Relaxed surfaces of Au2InGa2 (P63/mmc)

Miller indices refer to the conventional cell with roughly a = 4.2 Å, c = 13.0 Å. A slab's termination, or an adsorbate's site, needn't be the most stable one. Unless it was free, the lattice is the bulk crystal's, which may come from another functional.

A (0001) slab with Au2Ga4 beyond the crystal's formula (4 Au, 6 Ga and 1 In atoms), relaxed in r2SCAN+rVV10:
11
Lattice="4.1972 0 0 -2.0986 3.6349 0 0 0 27.3397" pbc="T T F"
Ga 0 0 7.7
Au 0 2.423 8.58
Ga 2.099 1.212 9.59
Ga 0 2.423 11.235
Au 2.099 1.212 12.209
In 0 0 13.67
Au 2.099 1.212 15.131
Ga 0 2.423 16.104
Ga 2.099 1.212 17.75
Au 0 2.423 18.76
Ga 0 0 19.639

A (0001) slab (4 Au, 4 Ga and 2 In atoms), relaxed in r2SCAN+rVV10:
10
Lattice="4.1972 0 0 -2.0986 3.6349 0 0 0 25.7205" pbc="T T F"
Ga 0 2.423 7.427
Au 2.099 1.212 8.164
In 0 0 9.674
Au 2.099 1.212 11.108
Ga 0 2.423 12.008
Ga 2.099 1.212 13.713
Au 0 2.423 14.613
In 0 0 16.047
Au 0 2.423 17.556
Ga 2.099 1.212 18.293

A (0001) slab with Au2In3 beyond the crystal's formula (4 Au, 2 Ga and 4 In atoms), relaxed in r2SCAN+rVV10:
10
Lattice="4.1972 0 0 -2.0986 3.6349 0 0 0 25.7205" pbc="T T F"
In 0 2.423 6.899
Au 2.099 1.212 8.143
In 0 0 9.651
Au 2.099 1.212 11.111
Ga 0 2.423 12.018
Ga 2.099 1.212 13.703
Au 0 2.423 14.61
In 0 0 16.07
Au 0 2.423 17.578
In 2.099 1.212 18.822

A (0001) slab with Au2In3 beyond the crystal's formula (8 Au, 6 Ga and 6 In atoms), relaxed in r2SCAN+rVV10:
20
Lattice="4.1972 0 0 0 7.2697 0 0 0 25.7205" pbc="T T F"
In 0 4.836 7.001
Ga 2.099 1.232 7.374
Au 0 2.375 8.149
Au 2.099 6.114 8.165
In 2.099 3.659 9.639
In 0 7.249 9.725
Au 0 2.441 11.08
Au 2.099 6.042 11.132
Ga 2.099 1.218 11.999
Ga 0 4.838 12.046
Ga 0 2.431 13.675
Ga 2.099 6.052 13.722
Au 2.099 1.228 14.589
Au 0 4.829 14.641
In 0 0.021 15.996
In 2.099 3.61 16.082
Au 2.099 1.155 17.556
Au 0 4.895 17.572
Ga 2.099 6.038 18.346
In 0 2.433 18.719

A (0001) slab with In beyond the crystal's formula (4 Au, 4 Ga and 3 In atoms), relaxed in r2SCAN+rVV10:
11
Lattice="4.1972 0 0 -2.0986 3.6349 0 0 0 27.3397" pbc="T T F"
In 0 0 7.365
Au 0 2.423 8.633
Ga 2.099 1.212 9.62
Ga 0 2.423 11.27
Au 2.099 1.212 12.218
In 0 0 13.67
Au 2.099 1.212 15.122
Ga 0 2.423 16.069
Ga 2.099 1.212 17.719
Au 0 2.423 18.707
In 0 0 19.975
